Relaxed structures from a DFT study of an O vacancy near the interface of Hf0.5Zr0.5O2/SiO2 on Si(001)

They can include metastable forms and reference structures, such as a clean host or a free molecule. Learned potentials proposed many of the starting structures, and made any amorphous part.

A periodic cell (H8Hf34O259Si244Zr32), relaxed in HSE06:
577
Lattice="10.8885 10.8885 0 -10.8885 10.8885 0 1.0861 -0.355 38.0228" pbc="T T T"
O -8.04 13.616 0.085
Si -6.861 14.739 0.138
O -2.562 8.111 0.209
O 2.857 13.619 0.156
O -2.556 19.008 0.216
Si -1.429 9.273 0.26
Si 4.036 14.74 0.291
Si -1.414 20.161 0.271
Si 1.595 1.734 0.381
Si 2.012 7.072 0.382
Si -6.778 9.394 0.425
Si 4.116 9.4 0.432
Si 1.601 12.617 0.422
Si 2.014 17.943 0.379
Si -3.68 6.973 0.5
Si -3.666 17.865 0.518
Si -1.706 3.579 0.614
Si -3.404 12.698 0.558
Si 7.512 12.688 0.581
Si -1.711 14.465 0.609
Si 0.245 8.162 1.546
Si 2.836 10.949 1.628
Si -8.059 10.956 1.605
Si -5.236 13.704 1.609
Si 0.253 19.04 1.55
Si 3.053 5.447 1.66
Si -5.25 8.196 1.746
Si 5.644 8.199 1.749
Si -2.418 10.916 1.695
Si 8.49 10.91 1.718
Si 5.677 13.673 1.664
Si 3.032 16.35 1.721
Si 0.115 2.765 1.836
Si -2.571 5.389 1.804
Si 0.101 13.654 1.849
Si -2.563 16.276 1.812
Si -6.616 12.291 2.95
Si 1.579 4.165 3.036
Si -1.096 6.803 2.993
Si -9.352 9.546 2.992
Si 1.53 9.542 2.999
Si -3.853 9.58 3.039
Si 7.041 9.577 3.049
Si 4.277 12.273 2.984
Si -1.09 17.688 3.002
Si -6.542 6.805 3.126
Si 4.344 6.791 3.102
Si -3.977 15.002 3.139
Si 1.56 15.049 3.066
Si -1.093 1.302 3.184
Si -3.959 4.113 3.159
Si -1.113 12.185 3.178
Si -2.531 2.713 4.431
Si 0.229 5.492 4.42
Si -7.972 8.2 4.38
Si -2.481 8.174 4.364
Si 2.916 8.186 4.37
Si -5.259 10.933 4.364
Si 5.636 10.921 4.384
Si -7.956 13.638 4.363
Si -2.549 13.602 4.42
Si 2.93 13.634 4.377
Si 0.22 16.381 4.442
Si -2.477 19.058 4.37
Si -5.241 5.473 4.535
Si 5.644 5.474 4.527
Si -10.626 10.844 4.49
Si 0.252 10.845 4.488
Si 4.288 9.542 5.75
Si -6.599 9.558 5.748
Si -1.145 4.099 5.76
Si 4.254 4.088 5.794
Si -3.827 6.844 5.798
Si 1.573 6.848 5.771
Si 7.058 6.84 5.797
Si -1.151 9.504 5.79
Si -9.276 12.27 5.777
Si -3.908 12.258 5.77
Si 1.604 12.266 5.781
Si 6.989 12.258 5.776
Si -1.161 14.984 5.761
Si 4.254 14.976 5.801
Si 1.574 17.742 5.777
Si -1.146 20.393 5.791
Si 0.219 2.736 7.124
Si 2.913 5.477 7.129
Si -5.225 8.203 7.128
Si 5.663 8.196 7.131
Si -2.526 10.893 7.106
Si 2.952 10.908 7.149
Si 8.368 10.891 7.11
Si -5.25 13.624 7.133
Si 0.21 13.623 7.124
Si 5.642 13.623 7.135
Si 2.914 16.369 7.133
Si -2.488 5.456 7.154
Si 0.21 8.163 7.156
Si -7.933 10.915 7.152
Si -2.495 16.342 7.157
Si 0.211 19.053 7.162
Si -1.168 1.37 8.469
Si -3.883 4.09 8.489
Si 1.564 4.121 8.485
Si -6.59 6.82 8.484
Si -1.141 6.813 8.531
Si 4.297 6.815 8.485
Si -9.313 9.538 8.492
Si 1.573 9.534 8.491
Si -3.86 9.555 8.497
Si 7.029 9.552 8.496
Si -6.572 12.274 8.52
Si -1.173 12.257 8.469
Si 4.315 12.271 8.515
Si -3.888 14.976 8.492
Si 1.559 15.01 8.483
Si -1.143 17.701 8.531
Si 2.955 2.791 9.835
Si 0.17 10.874 9.821
Si 11.06 10.876 9.823
Si 8.352 13.603 9.849
Si 2.953 13.678 9.829
Si 0.213 5.448 9.882
Si -5.236 5.454 9.854
Si 5.649 5.452 9.857
Si -7.933 8.189 9.854
Si -2.52 8.184 9.873
Si 2.954 8.187 9.854
Si 8.368 8.182 9.874
Si -5.193 10.919 9.867
Si 5.695 10.918 9.865
Si -2.539 13.603 9.851
Si 0.211 16.337 9.882
Si 1.563 1.386 11.07
Si 1.561 12.274 11.068
Si -1.2 4.091 11.194
Si -3.899 6.823 11.215
Si 1.588 6.827 11.214
Si 6.989 6.821 11.217
Si -6.531 9.54 11.197
Si 4.358 9.539 11.195
Si -1.202 14.98 11.195
Si 1.588 17.716 11.214
Si 4.318 4.113 11.269
Si -1.181 9.545 11.259
Si 9.708 9.545 11.259
Si -3.86 12.254 11.285
Si 7.029 12.254 11.282
Si 4.317 15.001 11.263
Si 0.176 2.66 12.432
Si -7.92 10.98 12.399
Si 2.968 10.98 12.397
Si 0.175 13.548 12.432
Si -2.549 5.47 12.57
Si 2.968 5.524 12.606
Si -5.204 8.185 12.633
Si 0.221 8.18 12.574
Si 5.684 8.186 12.633
Si -2.551 16.357 12.574
Si 2.968 16.412 12.603
Si 0.221 19.068 12.575
Si -2.555 10.856 12.695
Si 8.333 10.857 12.694
Si -5.21 13.626 12.657
Si 5.678 13.627 12.652
Si 1.533 4.05 13.706
Si -9.22 9.611 13.742
Si 1.669 9.611 13.741
Si 1.533 14.938 13.705
Si -1.158 6.824 13.926
Si -6.61 12.21 13.925
Si -1.103 12.218 13.928
Si 4.278 12.212 13.922
Si 9.786 12.218 13.927
Si -1.158 17.713 13.928
Si -3.876 15.018 14.029
Si 7.013 15.019 14.022
Si -6.633 6.927 14.051
Si 4.255 6.929 14.052
Si -3.881 9.484 14.149
Si 7.008 9.485 14.149
Si 2.623 2.527 15.068
Si 0.044 5.186 15.061
Si 2.623 13.416 15.068
Si 0.044 16.074 15.062
Si 0.564 0.192 15.162
Si -2.165 2.974 15.189
Si -7.607 8.786 15.217
Si 3.282 8.788 15.216
Si -5.788 10.41 15.225
Si 5.101 10.413 15.223
Si 0.564 11.08 15.161
Si -2.165 13.861 15.193
Si -5.031 5.773 15.32
Si 5.856 5.776 15.323
Si -2.643 7.852 15.469
Si 8.246 7.853 15.472
O 1.563 1.404 15.597
O 1.564 12.292 15.596
O -1.05 4.092 15.662
O -1.049 14.979 15.664
O -3.822 6.772 15.767
O 7.066 6.774 15.769
H 0.826 5.811 16.15
H 0.827 16.697 16.151
O 3.047 3.331 16.414
O 3.044 14.22 16.415
O -2.714 13.097 16.53
O 8.171 13.102 16.524
O 0.327 10.264 16.565
H -5.509 10.837 16.626
H 5.379 10.842 16.623
O 0.327 21.153 16.566
O 5.131 5.416 16.736
O 2.504 8.676 16.688
O 5.137 16.294 16.734
O 2.503 19.562 16.689
O -1.973 8.107 16.956
O -1.973 18.996 16.96
Si 1.299 9.383 17.538
Si 1.3 20.271 17.54
O 6.474 14.439 17.931
O -4.411 14.451 17.919
Si 2.585 3.398 17.962
O -0.843 5.943 18.005
Si -3.024 13.626 18.027
Si 7.866 13.622 18.025
Si 2.584 14.287 17.963
O -0.843 16.833 18.009
O 1.069 4.008 18.086
Si 5.316 4.66 18.142
O 1.069 14.898 18.088
Si 5.317 15.544 18.143
Si -1.09 7.531 18.203
O 0.347 8.27 18.221
Si -1.091 18.421 18.207
O 0.347 19.16 18.224
O -1.664 3.506 18.499
O -1.664 14.396 18.502
O 3.826 4.22 18.635
O -8.237 12.81 18.587
O 2.65 12.811 18.589
O 3.825 15.109 18.636
Si -0.385 4.521 18.651
O -8.91 10.28 18.702
O 1.976 10.28 18.701
Si -0.385 15.411 18.655
O -3.416 12.423 19.006
O 7.487 12.408 18.994
O -4.952 5.579 19.322
O 5.933 5.579 19.325
Si -8.826 11.664 19.542
Si 2.06 11.664 19.542
O -1.855 7.775 19.64
O -1.854 18.664 19.646
O 0.554 1.26 19.919
O 0.553 12.148 19.923
O -4.244 10.116 20.014
O 6.652 10.11 20.01
O -0.171 4.755 20.227
O -0.172 15.643 20.231
Si -3.366 11.467 20.295
Si 7.528 11.462 20.29
O -1.776 11.156 20.49
O 9.117 11.154 20.499
Si -4.514 5.223 20.841
Si -4.516 16.108 20.844
O -7.957 11.507 20.888
O 2.929 11.504 20.888
Si -0.502 1.039 21.095
O -3.066 4.583 21.126
Si -0.507 11.925 21.094
O -3.068 15.469 21.126
Si -1.677 8.018 21.239
Si -1.681 18.904 21.247
Hf -4.89 8.83 21.341
Hf 5.999 8.824 21.335
O -4.527 6.698 21.532
O 6.357 6.693 21.538
O -5.605 15.075 21.49
O 5.282 15.081 21.486
O -0.499 8.968 21.615
O -0.509 19.858 21.631
O 3.264 5.785 21.731
O -3.822 12.13 21.685
O 7.063 12.132 21.674
O 3.26 16.677 21.729
Zr -1.16 4.491 21.848
Zr -1.165 15.377 21.85
O -0.851 2.429 21.924
O -6.735 8.264 21.942
O -0.858 13.314 21.924
O 4.156 8.26 21.961
O -3.021 8.596 22.049
O -1.552 6.615 22.099
O 7.86 8.592 22.053
O -1.558 17.501 22.104
O 2.859 3.175 22.219
O 1.564 7.711 22.212
O 2.857 14.065 22.216
O 1.563 18.607 22.21
Si 3.896 4.393 22.256
Si 3.893 15.284 22.25
O 0.155 0.302 22.382
Si 3.028 7.208 22.442
O 0.142 11.186 22.384
Si 3.029 18.104 22.434
O -5.457 10.282 22.635
O 5.435 10.275 22.627
Hf -7.749 11.959 22.802
Hf 3.134 11.957 22.802
O 0.4 4.805 23.199
Zr 0.698 9.248 23.169
O 0.395 15.696 23.197
Zr 0.701 20.142 23.171
O -8.29 9.999 23.325
O 2.591 9.996 23.319
Zr -3.298 6.662 23.369
Zr -3.304 17.543 23.376
Hf -4.304 11.77 23.582
Hf 6.585 11.766 23.571
O -6.005 12.83 23.627
O 4.883 12.829 23.612
O 1.598 1.842 23.775
O 1.589 12.733 23.766
O 3.847 4.616 23.911
O -4.418 5.044 23.876
O 3.846 15.506 23.906
O -4.419 15.924 23.89
Hf -0.446 1.575 23.99
O -2.03 4.899 23.979
Hf -0.452 12.46 23.988
O 8.414 12.89 24.044
O -2.032 15.785 23.986
O 3.348 7.222 24.111
O -5.004 7.635 24.105
O 5.882 7.625 24.119
O -2.478 12.895 24.055
O 3.352 18.119 24.104
Hf 1.851 3.847 24.24
Zr -6.442 9.228 24.19
Zr 4.446 9.22 24.18
Hf 1.849 14.738 24.233
O 0.588 7.85 24.73
O 0.584 18.741 24.73
Zr -0.458 6.045 24.79
O -2.162 7.467 24.839
O -0.259 10.659 24.803
O 10.636 10.66 24.799
Zr -0.46 16.933 24.791
O -2.166 18.35 24.844
O 6.244 10.182 24.946
O -4.645 10.186 24.956
Hf 5.043 16.837 25.046
Hf 5.041 5.94 25.059
O 3.714 11.227 25.135
Zr -3.376 14.529 25.094
Zr 7.51 14.529 25.073
O -7.172 11.227 25.154
O 0.121 3.08 25.322
O 0.113 13.969 25.319
O 1.388 5.498 25.513
O 1.387 16.388 25.508
O -4.312 12.598 25.585
O 6.574 12.597 25.568
Zr -6.349 13.094 25.798
Zr 4.538 13.101 25.773
O 2.71 3.031 25.97
O 2.706 13.913 25.955
O -5.301 14.926 26.001
O 5.588 14.931 25.985
Hf 2.156 7.33 26.082
O -7.182 8.783 26.097
O 3.707 8.784 26.091
Hf 2.154 18.223 26.078
O -4.186 6.292 26.385
O 6.705 6.278 26.396
O 3.763 6.049 26.591
O -2.262 9.769 26.6
O 8.632 9.762 26.593
O 3.763 16.943 26.575
O -1.101 6.014 26.665
O -1.103 16.894 26.668
Hf -2.583 7.596 26.847
Hf -0.351 10.454 26.85
Hf 10.542 10.457 26.845
Zr 6.838 10.646 26.816
Zr -4.058 10.661 26.831
O 1.473 0.789 26.939
Hf 8.306 7.587 26.852
O 1.274 9.13 26.945
O 1.466 11.678 26.929
O 1.275 20.021 26.95
O -2.9 3.766 26.972
Zr -7.856 10.48 26.996
Zr 3.028 10.483 26.979
O -2.906 14.643 27.001
O -0.942 1.481 27.13
O -0.949 12.367 27.145
Hf 0.939 2.728 27.234
Hf 0.928 13.615 27.223
O -6.169 11.79 27.425
O 4.712 11.797 27.404
O -4.364 8.824 27.637
O 6.529 8.813 27.631
Zr -4.39 4.939 27.952
Zr -4.392 15.819 27.967
O 1.906 6.882 28.128
O -0.922 7.926 28.113
O 1.906 17.778 28.119
O -0.927 18.808 28.118
O 7.274 12.044 28.234
O -0.497 3.934 28.266
O -3.614 12.046 28.261
O -0.499 14.817 28.28
O 2.251 3.769 28.424
O 2.244 14.666 28.396
Hf -2.011 13.403 28.485
Hf 8.875 13.411 28.456
O -5.967 14.554 28.538
O 4.912 14.563 28.513
Zr 3.356 5.475 28.587
O -2.865 6.185 28.608
Zr 3.358 16.373 28.567
O -2.866 17.063 28.622
Hf -0.933 5.873 28.825
Hf -0.933 16.757 28.832
O -5.681 6.416 28.922
O 5.206 6.41 28.933
O -0.266 10.335 28.94
O 10.614 10.338 28.931
O -8.11 9.718 28.98
O 2.777 9.71 28.96
Zr 0.825 8.518 29.059
Zr 0.818 19.408 29.063
Zr -5.269 12.788 29.323
Zr 5.606 12.787 29.263
O 0.918 1.881 29.446
O 0.919 12.759 29.439
Hf -5.105 8.343 29.47
Hf 5.78 8.341 29.466
O -3.603 14.341 29.525
O 7.293 14.363 29.479
O -5.464 10.482 29.73
O 5.41 10.466 29.706
O -7.141 12.401 29.985
O 3.741 12.393 29.965
O 0.184 6.934 30.199
O 0.187 17.817 30.2
Hf 2.365 2.951 30.317
O 9.248 12.768 30.34
Hf 2.361 13.853 30.28
O -1.629 12.758 30.366
O 2.937 5.059 30.484
O -3.5 8.218 30.464
O 7.389 8.221 30.458
O 2.918 15.977 30.454
Hf -7.256 10.377 30.614
Hf 3.621 10.365 30.598
Zr 0.007 11.375 30.661
Zr 10.874 11.381 30.655
O -1.338 4.665 30.816
O -1.359 15.555 30.838
O -6.447 8.492 30.991
O 4.432 8.48 30.987
O 0.905 9.355 30.971
O 0.864 20.248 30.971
O 5.841 13.405 31.326
O -5.052 13.404 31.435
Zr -2.974 14.121 31.522
Zr 7.915 14.14 31.486
O 1.945 0.857 31.669
O 1.053 3.683 31.748
O 1.977 11.737 31.682
O 1.054 14.582 31.718
Si -0.313 4.503 32.04
Si -3.165 8.411 32.029
Si 7.729 8.422 32.019
Si -0.308 15.392 32.041
O -3.805 4.948 32.173
Hf 0.279 7.86 32.225
O 3.496 14.255 32.158
Hf 0.282 18.75 32.231
O 3.513 3.373 32.264
O 2.411 7.199 32.34
O -1.707 7.847 32.282
O -3.817 15.784 32.275
O 2.407 18.092 32.333
O -1.706 18.743 32.284
O -3.4 9.956 32.415
O 7.48 9.965 32.399
O -0.984 10.985 32.371
O 9.883 11.021 32.376
Zr 2.505 5.166 32.579
Si 4.83 13.486 32.602
Zr 2.515 16.067 32.555
O 0.34 5.812 32.706
O 7.8 12.605 32.713
O 0.347 16.701 32.706
O 6.532 7.606 32.846
O -7.732 9.811 32.761
O 3.225 9.838 32.781
O -3.048 12.589 32.754
Si -6.05 13.472 32.764
O -4.369 7.604 32.853
O -6.654 11.943 32.941
Hf -6.825 7.956 33.035
Hf 4.059 7.952 33.044
Si -2.445 11.124 33.029
Si 8.411 11.151 33.017
O 4.274 12.001 32.977
O 4.746 16.851 33.045
O 4.768 5.956 33.124
Si -8.176 11.338 33.064
Si 2.762 11.362 33.076
O -1.13 3.604 33.151
Si -4.499 5.957 33.191
Si 6.408 5.98 33.232
O -1.091 14.485 33.168
O 5.435 14.202 33.937
O 0.3 8.713 34.015
O 0.307 19.605 34.02
O 1.877 0.755 34.375
O 1.939 11.674 34.393
O 2.43 5.246 34.527
O 2.448 16.126 34.509
O -3.699 5.85 34.606
O 8.257 10.97 34.637
O -3.683 16.765 34.644
O -2.571 10.947 34.65
Si -0.918 3.447 34.808
Si -0.868 14.338 34.823
O 3.399 7.666 34.902
O 3.431 18.534 34.901
O 0.599 2.879 35.145
Si -5.808 13.672 35.232
O 0.653 13.784 35.171
O 3.442 2.53 35.336
O -1.632 7.472 35.336
O -2.046 13.395 35.346
O 8.777 13.411 35.335
O -1.258 4.918 35.369
O -4.65 12.507 35.411
O 3.496 13.427 35.423
O -1.234 15.806 35.379
O -1.606 18.361 35.359
Si 1.924 1.936 35.494
Si 2.439 6.506 35.539
Si -0.142 8.154 35.451
Si 1.974 12.837 35.533
Si 5.118 13.687 35.466
Si 2.464 17.377 35.533
Si -0.115 19.043 35.46
Si -2.402 6.069 35.568
Si -3.058 12.153 35.608
O 6.2 12.462 35.612
Si -2.372 16.958 35.593
Si 7.81 12.143 35.652
O 0.93 7.01 35.836
O 0.96 17.897 35.831
O -5.484 14.649 36.536
O -0.096 9.241 36.687
O 5.444 14.69 36.71
O -0.067 20.125 36.699
O 1.862 1.258 36.963
O 2.877 5.939 36.994
O 1.888 12.142 36.992
O 2.892 16.805 36.992
O -3.017 6.005 37.068
O -2.819 11.732 37.138
O -2.991 16.88 37.09
H -5.045 9.604 37.234
H 5.848 9.621 37.245
O 8.16 11.697 37.153
H -0.155 3.646 37.301
H -0.14 14.546 37.308
O -6.778 7.908 37.98
O 4.111 7.923 37.979
